Relaxed structures from a DFT study of an adlayer of N(CH3)2 on Mo/N-terminated β-Mo2N(001)

They can include metastable forms and reference structures, such as a clean host or a free molecule. Learned potentials proposed many of the starting structures, and made any amorphous part.

A slab (C12H36Mo72N42), relaxed in rev-vdW-DF2 with the first 72 atoms held:
162
Lattice="12.0037 0 0 -3.0009 9.0027 0 0 0 27.5" pbc="T T F"
Mo 1.511 1.5 6
Mo 7.512 1.5 6
Mo -1.49 4.501 6
Mo 4.511 4.501 6
Mo 1.51 7.502 6
Mo 7.512 7.502 6
N 0.01 0 6.094
N 6.012 0 6.094
N 3.011 3.001 6.094
N 9.013 3.001 6.094
N 0.01 6.002 6.094
N 6.012 6.002 6.094
Mo 4.511 1.5 6.189
Mo 10.513 1.5 6.189
Mo 1.511 4.501 6.189
Mo 7.512 4.501 6.189
Mo -1.49 7.502 6.189
Mo 4.511 7.502 6.189
Mo 3.011 0 7.997
Mo 9.013 0 7.997
Mo 0.01 3.001 7.997
Mo 6.012 3.001 7.997
Mo 3.011 6.002 7.997
Mo 9.013 6.002 7.997
N 1.511 1.5 8.091
N 7.512 1.5 8.091
N -1.49 4.501 8.091
N 4.511 4.501 8.091
N 1.51 7.502 8.091
N 7.512 7.502 8.091
Mo 0.01 0 8.185
Mo 6.012 0 8.185
Mo 3.011 3.001 8.185
Mo 9.013 3.001 8.185
Mo 0.01 6.002 8.185
Mo 6.012 6.002 8.185
Mo 4.511 1.5 9.993
Mo 10.513 1.5 9.993
Mo 1.511 4.501 9.993
Mo 7.512 4.501 9.993
Mo -1.49 7.502 9.993
Mo 4.511 7.502 9.993
N 3.011 0 10.088
N 9.013 0 10.088
N 0.01 3.001 10.088
N 6.012 3.001 10.088
N 3.011 6.002 10.088
N 9.013 6.002 10.088
Mo 1.511 1.5 10.182
Mo 7.512 1.5 10.182
Mo -1.49 4.501 10.182
Mo 4.511 4.501 10.182
Mo 1.51 7.502 10.182
Mo 7.512 7.502 10.182
Mo 0.01 0 11.99
Mo 6.012 0 11.99
Mo 3.011 3.001 11.99
Mo 9.013 3.001 11.99
Mo 0.01 6.002 11.99
Mo 6.012 6.002 11.99
N 4.511 1.5 12.084
N 10.513 1.5 12.084
N 1.511 4.501 12.084
N 7.512 4.501 12.084
N -1.49 7.502 12.084
N 4.511 7.502 12.084
Mo 3.011 0 12.178
Mo 9.013 0 12.178
Mo 0.01 3.001 12.178
Mo 6.012 3.001 12.178
Mo 3.011 6.002 12.178
Mo 9.013 6.002 12.178
N 6.039 0.018 14.036
N 2.995 2.974 14.036
N 9.036 3.019 14.039
N 0.038 6.018 14.032
N 5.992 5.977 14.03
N 8.997 8.975 14.045
Mo 1.491 1.511 14.138
Mo 7.496 1.521 14.147
Mo -1.501 4.521 14.123
Mo 4.495 4.514 14.13
Mo 1.503 7.514 14.121
Mo 7.494 7.509 14.115
Mo 10.519 1.45 14.246
Mo 4.566 1.505 14.254
Mo 1.517 4.455 14.251
Mo 7.561 4.506 14.252
Mo -1.444 7.495 14.253
Mo 4.509 7.451 14.255
Mo 9.054 0.105 15.998
Mo 5.905 2.97 16.017
Mo 0.049 3.116 16.002
Mo 8.897 5.97 16.01
Mo 3.049 6.111 16.01
Mo -0.083 8.958 15.992
Mo 9.05 2.762 16.091
Mo 3.247 2.954 16.099
Mo 0.046 5.76 16.097
Mo 6.244 5.952 16.097
Mo 3.052 8.772 16.1
Mo -2.737 8.977 16.105
N 1.565 1.668 16.235
N 10.343 4.457 16.211
N 4.554 4.665 16.226
N 1.35 7.452 16.211
N 7.556 7.67 16.203
N 7.349 1.454 16.252
N 9.484 1.397 17.831
N -1.34 8.602 17.847
H 4.462 0.522 17.921
N 4.613 2.635 17.869
H 7.582 3.545 17.927
N 0.338 4.399 17.879
N 7.59 5.666 17.886
H -1.606 6.495 17.894
N 3.364 7.419 17.864
H 5.474 7.566 17.913
H -0.472 2.017 18.001
H 2.448 4.554 17.978
H 11.264 0.269 18.198
C 10.822 1.267 18.394
H 1.886 1.593 18.52
H 10.321 4.249 18.463
H 4.678 4.64 18.542
C -1.288 7.328 18.544
H 1.358 7.295 18.51
C 4.776 1.365 18.558
H 7.523 1.377 18.615
C 1.587 4.286 18.612
C 7.725 4.407 18.601
C 4.625 7.335 18.576
H 7.556 7.68 18.566
C 1.744 0.59 18.926
H 5.823 1.202 18.863
C 4.611 3.629 18.948
C -0.694 4.322 18.918
H -0.277 7.11 18.924
C 2.361 7.376 18.931
C 8.556 1.407 18.969
H 1.733 3.264 18.999
H 4.775 6.331 19.007
C 7.572 6.664 18.962
H 8.712 4.328 19.084
H 6.988 4.328 19.415
H -1.949 7.337 19.427
H 4.649 8.04 19.424
H 4.176 1.331 19.483
H 10.817 1.383 19.493
H 1.589 4.948 19.496
H 2.584 0.35 19.598
H 8.734 0.542 19.628
H 0.838 0.571 19.56
H 8.698 2.309 19.592
H -0.535 3.444 19.569
H 3.7 3.541 19.567
H 5.455 3.454 19.635
H -0.659 5.203 19.585
H 2.549 6.52 19.598
H 6.692 6.52 19.615
H 8.45 6.543 19.618
H 2.42 8.275 19.571

A slab (C12H36Mo72N42), relaxed in rev-vdW-DF2 with the first 72 atoms held:
162
Lattice="12.0037 0 0 -3.0009 9.0027 0 0 0 27.5" pbc="T T F"
Mo 1.511 1.5 6
Mo 7.512 1.5 6
Mo -1.49 4.501 6
Mo 4.511 4.501 6
Mo 1.51 7.502 6
Mo 7.512 7.502 6
N 0.01 0 6.094
N 6.012 0 6.094
N 3.011 3.001 6.094
N 9.013 3.001 6.094
N 0.01 6.002 6.094
N 6.012 6.002 6.094
Mo 4.511 1.5 6.189
Mo 10.513 1.5 6.189
Mo 1.511 4.501 6.189
Mo 7.512 4.501 6.189
Mo -1.49 7.502 6.189
Mo 4.511 7.502 6.189
Mo 3.011 0 7.997
Mo 9.013 0 7.997
Mo 0.01 3.001 7.997
Mo 6.012 3.001 7.997
Mo 3.011 6.002 7.997
Mo 9.013 6.002 7.997
N 1.511 1.5 8.091
N 7.512 1.5 8.091
N -1.49 4.501 8.091
N 4.511 4.501 8.091
N 1.51 7.502 8.091
N 7.512 7.502 8.091
Mo 0.01 0 8.185
Mo 6.012 0 8.185
Mo 3.011 3.001 8.185
Mo 9.013 3.001 8.185
Mo 0.01 6.002 8.185
Mo 6.012 6.002 8.185
Mo 4.511 1.5 9.993
Mo 10.513 1.5 9.993
Mo 1.511 4.501 9.993
Mo 7.512 4.501 9.993
Mo -1.49 7.502 9.993
Mo 4.511 7.502 9.993
N 3.011 0 10.088
N 9.013 0 10.088
N 0.01 3.001 10.088
N 6.012 3.001 10.088
N 3.011 6.002 10.088
N 9.013 6.002 10.088
Mo 1.511 1.5 10.182
Mo 7.512 1.5 10.182
Mo -1.49 4.501 10.182
Mo 4.511 4.501 10.182
Mo 1.51 7.502 10.182
Mo 7.512 7.502 10.182
Mo 0.01 0 11.99
Mo 6.012 0 11.99
Mo 3.011 3.001 11.99
Mo 9.013 3.001 11.99
Mo 0.01 6.002 11.99
Mo 6.012 6.002 11.99
N 4.511 1.5 12.084
N 10.513 1.5 12.084
N 1.511 4.501 12.084
N 7.512 4.501 12.084
N -1.49 7.502 12.084
N 4.511 7.502 12.084
Mo 3.011 0 12.178
Mo 9.013 0 12.178
Mo 0.01 3.001 12.178
Mo 6.012 3.001 12.178
Mo 3.011 6.002 12.178
Mo 9.013 6.002 12.178
N 6.039 0.018 14.035
N 2.994 2.975 14.034
N 9.04 3.019 14.035
N 0.037 6.02 14.035
N 5.994 5.976 14.034
N 8.996 8.976 14.034
Mo 1.493 1.51 14.13
Mo 7.503 1.517 14.134
Mo -1.5 4.518 14.134
Mo 4.494 4.511 14.128
Mo 1.501 7.519 14.132
Mo 7.494 7.512 14.13
Mo 4.563 1.502 14.254
Mo 10.516 1.452 14.253
Mo 1.513 4.452 14.253
Mo 7.563 4.502 14.254
Mo -1.439 7.503 14.254
Mo 4.514 7.454 14.253
Mo 9.056 0.111 16.01
Mo 5.904 2.961 16.009
Mo 0.054 3.112 16.01
Mo 8.906 5.962 16.009
Mo 3.055 6.114 16.009
Mo -0.097 8.963 16.009
Mo 9.056 2.764 16.099
Mo 3.248 2.956 16.098
Mo 0.053 5.766 16.098
Mo 6.25 5.958 16.098
Mo 3.054 8.766 16.098
Mo -2.753 8.958 16.098
N 7.351 1.453 16.227
N 1.559 1.663 16.224
N 10.352 4.454 16.227
N 4.559 4.663 16.222
N 1.35 7.455 16.226
N 7.561 7.665 16.224
H 4.427 0.507 17.916
N 9.396 1.413 17.865
H -0.493 1.594 17.916
N 4.603 2.622 17.864
H 7.434 3.507 17.916
N 0.393 4.414 17.863
H 2.508 4.608 17.917
N 7.605 5.623 17.864
H -1.57 6.507 17.912
N 3.392 7.415 17.864
H 5.506 7.593 17.915
N -1.398 8.622 17.864
H 7.396 1.272 18.533
H 1.738 1.619 18.534
H 10.398 4.268 18.534
H 4.742 4.622 18.531
H 1.393 7.272 18.529
H 7.739 7.624 18.531
C 10.666 1.301 18.562
C 4.715 1.353 18.563
C 1.664 4.304 18.559
C 7.718 4.354 18.563
C 4.662 7.304 18.563
C -1.285 7.352 18.561
H 10.838 0.274 18.92
C 1.645 0.612 18.942
H 5.742 1.183 18.927
C 8.403 1.369 18.942
H 1.843 3.273 18.906
C 4.646 3.616 18.94
H 8.745 4.188 18.928
C -0.598 4.367 18.942
H 4.832 6.277 18.925
C 7.645 6.617 18.941
H -0.259 7.185 18.927
C 2.398 7.369 18.941
H 4.069 1.333 19.456
H 10.685 1.943 19.458
H 7.071 4.332 19.455
H 1.679 4.936 19.462
H -1.933 7.329 19.453
H 4.682 7.949 19.456
H 2.494 0.412 19.615
H 8.605 0.521 19.616
H 0.74 0.553 19.575
H 8.458 2.274 19.574
H 5.495 3.415 19.614
H -0.393 3.52 19.616
H 3.742 3.561 19.573
H -0.546 5.272 19.574
H 8.494 6.418 19.615
H 2.599 6.52 19.614
H 6.741 6.56 19.573
H 2.452 8.273 19.574

A slab (C12H36Mo72N42), relaxed in rev-vdW-DF2 with the first 72 atoms held:
162
Lattice="12.0037 0 0 -3.0009 9.0027 0 0 0 27.5" pbc="T T F"
Mo 1.511 1.5 6
Mo 7.512 1.5 6
Mo -1.49 4.501 6
Mo 4.511 4.501 6
Mo 1.51 7.502 6
Mo 7.512 7.502 6
N 0.01 0 6.094
N 6.012 0 6.094
N 3.011 3.001 6.094
N 9.013 3.001 6.094
N 0.01 6.002 6.094
N 6.012 6.002 6.094
Mo 4.511 1.5 6.189
Mo 10.513 1.5 6.189
Mo 1.511 4.501 6.189
Mo 7.512 4.501 6.189
Mo -1.49 7.502 6.189
Mo 4.511 7.502 6.189
Mo 3.011 0 7.997
Mo 9.013 0 7.997
Mo 0.01 3.001 7.997
Mo 6.012 3.001 7.997
Mo 3.011 6.002 7.997
Mo 9.013 6.002 7.997
N 1.511 1.5 8.091
N 7.512 1.5 8.091
N -1.49 4.501 8.091
N 4.511 4.501 8.091
N 1.51 7.502 8.091
N 7.512 7.502 8.091
Mo 0.01 0 8.185
Mo 6.012 0 8.185
Mo 3.011 3.001 8.185
Mo 9.013 3.001 8.185
Mo 0.01 6.002 8.185
Mo 6.012 6.002 8.185
Mo 4.511 1.5 9.993
Mo 10.513 1.5 9.993
Mo 1.511 4.501 9.993
Mo 7.512 4.501 9.993
Mo -1.49 7.502 9.993
Mo 4.511 7.502 9.993
N 3.011 0 10.088
N 9.013 0 10.088
N 0.01 3.001 10.088
N 6.012 3.001 10.088
N 3.011 6.002 10.088
N 9.013 6.002 10.088
Mo 1.511 1.5 10.182
Mo 7.512 1.5 10.182
Mo -1.49 4.501 10.182
Mo 4.511 4.501 10.182
Mo 1.51 7.502 10.182
Mo 7.512 7.502 10.182
Mo 0.01 0 11.99
Mo 6.012 0 11.99
Mo 3.011 3.001 11.99
Mo 9.013 3.001 11.99
Mo 0.01 6.002 11.99
Mo 6.012 6.002 11.99
N 4.511 1.5 12.084
N 10.513 1.5 12.084
N 1.511 4.501 12.084
N 7.512 4.501 12.084
N -1.49 7.502 12.084
N 4.511 7.502 12.084
Mo 3.011 0 12.178
Mo 9.013 0 12.178
Mo 0.01 3.001 12.178
Mo 6.012 3.001 12.178
Mo 3.011 6.002 12.178
Mo 9.013 6.002 12.178
N 0.053 0.025 13.997
N 3.032 3.027 14.034
N 9.001 3.018 14.026
N -0.002 5.98 14.045
Mo 7.533 7.485 14.022
N 2.982 8.996 14.017
Mo 1.537 1.522 14.148
Mo 7.505 1.512 14.066
N 6.019 6.024 14.107
Mo 1.539 7.476 14.14
Mo 10.467 1.473 14.197
Mo -1.452 4.481 14.228
Mo 4.535 4.508 14.186
Mo 4.449 7.477 14.24
Mo 4.496 1.534 14.269
Mo 1.497 4.527 14.267
Mo 7.536 4.513 14.269
Mo -1.49 7.522 14.251
Mo 5.992 8.988 15.832
Mo 11.883 0.061 15.965
Mo 5.971 2.861 16.006
Mo 8.817 5.925 16.008
Mo 3.165 6.037 16.032
Mo -0.043 8.873 16.032
Mo 5.966 0.194 16.079
N 7.654 1.538 16.139
Mo 9.274 2.962 16.092
Mo 2.74 3.081 16.107
Mo -0.05 6.223 16.128
N 7.434 7.53 16.103
Mo 5.916 5.951 16.225
N 1.668 7.523 16.233
N 1.487 1.353 16.251
Mo -0.022 2.94 16.297
N 4.459 4.3 16.281
N -1.461 4.666 16.342
N 7.479 5.658 17.829
H 4.533 8.467 17.808
N 5.765 1.562 17.902
N 10.426 2.485 17.935
N 1.464 3.318 17.936
H 7.875 3.584 17.946
N 4.41 6.367 17.883
H -2.455 7.469 17.875
N -0.354 7.556 17.901
H 3.659 1.537 17.986
H 9.576 0.514 18.073
H 1.797 5.405 18.061
H 11.362 0.568 18.238
C 10.423 1.124 18.463
H 1.634 1.286 18.532
H 7.807 1.54 18.518
C 7.383 4.383 18.522
C 4.368 7.659 18.541
H 7.399 7.68 18.466
C 4.523 1.702 18.645
H 4.074 4.393 18.568
C 1.272 4.604 18.606
C -1.624 7.49 18.597
H 1.648 7.73 18.554
H 6.336 4.081 18.661
H 10.141 4.439 18.7
H 0.211 4.89 18.658
C 6.801 1.548 18.945
C 7.441 6.675 18.886
C 1.496 2.277 18.977
C 4.248 5.395 18.969
C 0.645 7.61 18.969
H 3.389 7.822 19.023
H 4.438 2.705 19.1
C 10.28 3.415 19.067
H -1.686 6.572 19.216
H 5.128 7.765 19.336
H -1.772 8.35 19.285
H 4.471 0.983 19.48
H 7.855 4.428 19.52
H 6.571 6.531 19.542
H 8.326 6.591 19.541
H 6.677 0.67 19.602
H 10.329 1.097 19.567
H 0.573 2.26 19.577
H 6.705 2.42 19.614
H 1.66 4.582 19.642
H 5.122 5.369 19.643
H 3.39 5.679 19.601
H 0.615 6.7 19.597
H 0.427 8.451 19.649
H 2.325 2.464 19.684
H 9.403 3.139 19.676
H -0.854 3.4 19.745

A slab (C12H36Mo72N42), relaxed in rev-vdW-DF2 with the first 72 atoms held:
162
Lattice="12.0037 0 0 -3.0009 9.0027 0 0 0 27.5" pbc="T T F"
Mo 1.511 1.5 6
Mo 7.512 1.5 6
Mo -1.49 4.501 6
Mo 4.511 4.501 6
Mo 1.51 7.502 6
Mo 7.512 7.502 6
N 0.01 0 6.094
N 6.012 0 6.094
N 3.011 3.001 6.094
N 9.013 3.001 6.094
N 0.01 6.002 6.094
N 6.012 6.002 6.094
Mo 4.511 1.5 6.189
Mo 10.513 1.5 6.189
Mo 1.511 4.501 6.189
Mo 7.512 4.501 6.189
Mo -1.49 7.502 6.189
Mo 4.511 7.502 6.189
Mo 3.011 0 7.997
Mo 9.013 0 7.997
Mo 0.01 3.001 7.997
Mo 6.012 3.001 7.997
Mo 3.011 6.002 7.997
Mo 9.013 6.002 7.997
N 1.511 1.5 8.091
N 7.512 1.5 8.091
N -1.49 4.501 8.091
N 4.511 4.501 8.091
N 1.51 7.502 8.091
N 7.512 7.502 8.091
Mo 0.01 0 8.185
Mo 6.012 0 8.185
Mo 3.011 3.001 8.185
Mo 9.013 3.001 8.185
Mo 0.01 6.002 8.185
Mo 6.012 6.002 8.185
Mo 4.511 1.5 9.993
Mo 10.513 1.5 9.993
Mo 1.511 4.501 9.993
Mo 7.512 4.501 9.993
Mo -1.49 7.502 9.993
Mo 4.511 7.502 9.993
N 3.011 0 10.088
N 9.013 0 10.088
N 0.01 3.001 10.088
N 6.012 3.001 10.088
N 3.011 6.002 10.088
N 9.013 6.002 10.088
Mo 1.511 1.5 10.182
Mo 7.512 1.5 10.182
Mo -1.49 4.501 10.182
Mo 4.511 4.501 10.182
Mo 1.51 7.502 10.182
Mo 7.512 7.502 10.182
Mo 0.01 0 11.99
Mo 6.012 0 11.99
Mo 3.011 3.001 11.99
Mo 9.013 3.001 11.99
Mo 0.01 6.002 11.99
Mo 6.012 6.002 11.99
N 4.511 1.5 12.084
N 10.513 1.5 12.084
N 1.511 4.501 12.084
N 7.512 4.501 12.084
N -1.49 7.502 12.084
N 4.511 7.502 12.084
Mo 3.011 0 12.178
Mo 9.013 0 12.178
Mo 0.01 3.001 12.178
Mo 6.012 3.001 12.178
Mo 3.011 6.002 12.178
Mo 9.013 6.002 12.178
Mo 7.488 1.498 14.049
N 2.985 2.987 14.026
N 9.039 3.018 14.02
N 0.001 6.009 14.04
N 6.02 5.987 14.017
N 3.008 9 14.028
Mo 4.52 4.506 14.13
Mo 7.526 7.483 14.075
N 9.005 8.991 14.099
Mo 1.442 1.47 14.19
Mo 4.461 1.487 14.234
Mo 10.443 1.497 14.239
Mo -1.461 4.46 14.218
Mo 1.527 4.511 14.229
Mo 7.498 4.513 14.245
Mo 1.525 7.456 14.174
Mo 4.484 7.508 14.237
Mo -1.518 7.44 14.289
Mo 8.998 0.014 15.856
Mo 3.146 0.039 16.025
Mo 2.949 3.047 16.008
Mo 6.141 3.051 15.972
Mo 3.151 6.073 16.014
Mo 9.084 6.198 16.015
Mo 5.761 0.035 16.081
N 7.448 1.365 16.118
Mo 8.815 3.04 16.092
Mo 0.076 5.683 16.141
Mo 5.834 6.026 16.079
N 7.401 7.503 16.147
Mo 11.972 0.044 16.227
N 4.502 4.395 16.249
N 1.617 1.452 16.297
Mo 0.054 2.979 16.325
N 10.34 4.468 16.317
N 1.459 7.325 16.279
H 9.493 1.431 17.808
N 9.36 7.496 17.841
N 4.417 0.492 17.877
N -0.409 1.466 17.92
N 7.476 3.229 17.887
N 4.665 6.491 17.887
N 0.368 4.549 18.012
H 2.472 4.647 18.038
H 7.642 5.317 17.96
H 5.631 8.411 17.98
H 3.238 2.282 18.138
H -0.602 6.903 18.076
H 5.001 2.542 18.154
H 3.861 8.443 18.17
H -0.895 8.625 18.289
C 4.214 1.83 18.443
C 4.761 7.848 18.398
H 7.158 1.215 18.459
H 7.352 7.297 18.509
C -1.33 7.632 18.471
H 1.594 1.522 18.606
C 10.291 1.515 18.567
C 7.637 4.457 18.641
H 10.338 4.694 18.584
H 1.669 7.528 18.611
H 4.589 4.544 18.722
C 1.624 4.673 18.738
C 7.326 2.191 18.912
C 8.362 7.39 18.916
C 0.58 1.501 19.006
C -0.674 4.648 19.041
C 4.583 5.591 19.044
C 1.542 8.546 18.996
H 10.137 2.465 19.101
H 8.585 4.449 19.212
H 10.148 0.701 19.301
H 1.66 5.635 19.287
H 6.835 4.589 19.383
H 4.167 1.806 19.55
H 1.764 3.874 19.492
H 4.911 7.882 19.495
H 8.208 2.143 19.576
H 0.436 2.386 19.64
H 6.471 2.424 19.573
H 3.674 5.78 19.64
H 8.572 6.512 19.55
H -1.383 7.491 19.565
H 8.387 8.259 19.588
H 2.414 8.794 19.63
H 0.491 0.631 19.677
H -0.522 5.552 19.655
H 5.437 5.755 19.725
H 0.659 8.569 19.66
H -0.637 3.805 19.752

A slab (C14H42Mo72N43), relaxed in rev-vdW-DF2 with the first 72 atoms held:
171
Lattice="12.0037 0 0 -3.0009 9.0027 0 0 0 27.5" pbc="T T F"
Mo 1.511 1.5 6
Mo 7.512 1.5 6
Mo -1.49 4.501 6
Mo 4.511 4.501 6
Mo 1.51 7.502 6
Mo 7.512 7.502 6
N 0.01 0 6.094
N 6.012 0 6.094
N 3.011 3.001 6.094
N 9.013 3.001 6.094
N 0.01 6.002 6.094
N 6.012 6.002 6.094
Mo 4.511 1.5 6.189
Mo 10.513 1.5 6.189
Mo 1.511 4.501 6.189
Mo 7.512 4.501 6.189
Mo -1.49 7.502 6.189
Mo 4.511 7.502 6.189
Mo 3.011 0 7.997
Mo 9.013 0 7.997
Mo 0.01 3.001 7.997
Mo 6.012 3.001 7.997
Mo 3.011 6.002 7.997
Mo 9.013 6.002 7.997
N 1.511 1.5 8.091
N 7.512 1.5 8.091
N -1.49 4.501 8.091
N 4.511 4.501 8.091
N 1.51 7.502 8.091
N 7.512 7.502 8.091
Mo 0.01 0 8.185
Mo 6.012 0 8.185
Mo 3.011 3.001 8.185
Mo 9.013 3.001 8.185
Mo 0.01 6.002 8.185
Mo 6.012 6.002 8.185
Mo 4.511 1.5 9.993
Mo 10.513 1.5 9.993
Mo 1.511 4.501 9.993
Mo 7.512 4.501 9.993
Mo -1.49 7.502 9.993
Mo 4.511 7.502 9.993
N 3.011 0 10.088
N 9.013 0 10.088
N 0.01 3.001 10.088
N 6.012 3.001 10.088
N 3.011 6.002 10.088
N 9.013 6.002 10.088
Mo 1.511 1.5 10.182
Mo 7.512 1.5 10.182
Mo -1.49 4.501 10.182
Mo 4.511 4.501 10.182
Mo 1.51 7.502 10.182
Mo 7.512 7.502 10.182
Mo 0.01 0 11.99
Mo 6.012 0 11.99
Mo 3.011 3.001 11.99
Mo 9.013 3.001 11.99
Mo 0.01 6.002 11.99
Mo 6.012 6.002 11.99
N 4.511 1.5 12.084
N 10.513 1.5 12.084
N 1.511 4.501 12.084
N 7.512 4.501 12.084
N -1.49 7.502 12.084
N 4.511 7.502 12.084
Mo 3.011 0 12.178
Mo 9.013 0 12.178
Mo 0.01 3.001 12.178
Mo 6.012 3.001 12.178
Mo 3.011 6.002 12.178
Mo 9.013 6.002 12.178
Mo 10.498 4.505 13.923
Mo 7.549 1.488 13.976
N 3 2.979 13.986
Mo 4.503 4.518 14.038
N -2.997 8.999 14.021
N 6.023 0.013 14.114
Mo 1.53 1.447 14.125
N 9.018 3.006 14.072
N 0.013 6.004 14.051
N 6.01 6.011 14.061
Mo 4.46 1.467 14.225
Mo 1.535 4.566 14.227
Mo 1.516 7.524 14.164
Mo 7.49 7.529 14.156
Mo 10.496 1.506 14.281
Mo 7.518 4.484 14.264
Mo -1.468 7.519 14.266
Mo 4.541 7.518 14.284
Mo 0.062 3.019 15.859
Mo 6.026 3.015 15.854
Mo 9.055 6.005 15.888
Mo 3.13 0.068 16.016
N 7.499 1.565 16.035
Mo 2.964 3.105 16.02
N -1.456 4.482 15.966
Mo 2.903 5.861 15.966
Mo 5.818 8.949 16.011
N 4.515 4.522 16.078
Mo 8.968 8.998 16.14
N 1.536 1.479 16.223
Mo 9.13 2.966 16.245
Mo 6.143 5.898 16.179
Mo -0.054 6.097 16.166
Mo 2.905 8.991 16.214
N 1.518 7.415 16.276
N 7.49 7.502 16.257
H 7.094 3.33 17.662
H 5.243 3.383 17.729
H 9.536 7.099 17.736
H 0.274 3.944 17.833
N 2.413 4.183 17.806
H 9.428 5.217 17.775
N 4.408 8.742 17.812
N 4.29 0.361 17.904
H 4.396 6.646 17.922
H 3.798 2.401 18.09
N -0.665 6.106 18.148
H 11.069 1.695 18.216
C 6.196 3.759 18.185
C 9.907 6.152 18.197
N 8.938 8.88 18.169
H 1.249 2.463 18.273
N 9.42 3.01 18.274
C 1.202 3.555 18.328
N 6.29 5.185 18.256
H 7.527 1.762 18.378
H 1.9 0.426 18.526
H 1.623 7.344 18.458
H 6.859 8.783 18.498
H 4.215 4.906 18.579
H 7.705 7.249 18.63
C 4.422 7.52 18.58
C 4.052 1.541 18.717
C 7.438 0.786 18.831
C 10.485 2.281 18.925
C 3.251 4.552 18.94
C 1.343 8.299 18.901
C 7.794 8.32 18.851
H 8.122 4.506 19.009
C 0.997 0.182 19.09
H 6.179 3.262 19.165
H 9.506 6.174 19.223
H 5.34 7.496 19.171
H 4.921 1.792 19.346
H 3.589 7.462 19.296
H 3.212 1.384 19.418
C 8.763 3.707 19.366
H 1.045 3.797 19.388
H 0.364 8.2 19.384
H 8.304 0.638 19.503
H 6.543 0.74 19.474
H -0.86 2.979 19.473
H 2.786 5.358 19.537
C -0.169 5.886 19.497
H 0.921 5.877 19.545
H 3.42 3.708 19.638
H 10.075 1.607 19.702
C 6.228 5.553 19.684
H -1.782 8.323 19.75
H 2.057 8.551 19.706
H 0.741 1.026 19.766
H -0.538 4.928 19.909
H 6.721 6.499 19.917
H 7.864 8.461 19.946
H 8.172 2.999 19.984
H 9.512 4.142 20.052
H 5.197 5.617 20.081
H -0.531 6.668 20.192
H 6.73 4.791 20.303
